Relaxed point defects in Al2GeO5 (Pnnm)

Each is one defect in a periodic cell, named by the atoms that it adds and removes. Nearby atoms may have rearranged, and its site needn't be the most stable one. Unless it was free, the lattice is the bulk crystal's, which may come from another functional.

One interstitial Cl atom (Al16ClGe8O40, net moment 1 μB), relaxed in r2SCAN with the lattice free:
65
Lattice="-7.9645 -0.0054 -5.6683 7.9646 0.0052 -5.6681 -0.004 -8.0436 5.6684" pbc="T T T"
Al -0.058 -0.008 -10.004
O -0.58 -1.111 -8.556
O -3.245 -0.79 -8.444
O -2.2 -3.076 -7.129
O 1.75 -1.043 -7.144
Al -0.02 -0.018 -7.101
O 0.498 -6.947 -5.716
Al 0.982 -5.166 -5.716
O -0.823 -4.834 -5.716
O 0.725 -3.287 -5.716
O 3.392 -2.964 -5.716
O -4.556 -2.946 -5.716
Al -1.069 -2.944 -5.716
Ge 1.899 -2.027 -5.716
O -0.608 -1.135 -5.716
O -1.869 -7.088 -4.289
O 2.136 -5.035 -4.299
Al -4.027 -4.042 -4.262
O -2.2 -3.076 -4.303
O 5.74 -3.019 -4.308
O -6.189 -1.008 -4.279
O 1.75 -1.043 -4.288
Al -0.02 -0.018 -4.331
Al 3.936 -4.018 -4.244
O -3.245 -0.79 -2.988
Al -2.997 -6.959 -2.869
O 0.527 -6.979 -2.895
Al 4.967 -6.954 -2.894
Ge 2.003 -6.027 -2.861
O -3.466 -5.16 -2.865
O 4.498 -5.154 -2.898
O -4.585 -2.913 -2.881
O 3.38 -2.908 -2.883
Ge -2.065 -2.047 -2.9
Ge 5.9 -2.042 -2.864
Al -5.043 -1.116 -2.868
O -0.58 -1.111 -2.876
Al 2.922 -1.111 -2.896
O 3.173 -7.283 -2.667
O 6.095 -7.083 -1.474
O -1.756 -7.026 -1.519
O -5.829 -5.04 -1.464
O 2.116 -4.982 -1.463
Al -4.028 -4.023 -1.52
Al 3.937 -4.037 -1.502
O -2.225 -3.024 -1.455
O 1.775 -1.003 -1.485
Al -0.058 -0.008 -1.427
Cl -4.384 -7.349 -0.048
O 0.542 -6.933 -0.048
Ge -1.924 -6.107 -0.048
Ge 5.954 -6.081 -0.048
O -3.417 -5.105 -0.048
Al 0.992 -5.12 -0.048
O 4.473 -5.131 -0.048
O -0.806 -4.793 -0.048
O 0.732 -3.233 -0.048
Al -1.07 -2.911 -0.048
Ge 1.929 -1.994 -0.048
O -0.617 -1.124 -0.048
O -1.756 -7.026 1.424
O 2.116 -4.981 1.368
O 3.173 -7.283 2.572
O 0.527 -6.979 2.8
Ge 2.003 -6.027 2.765
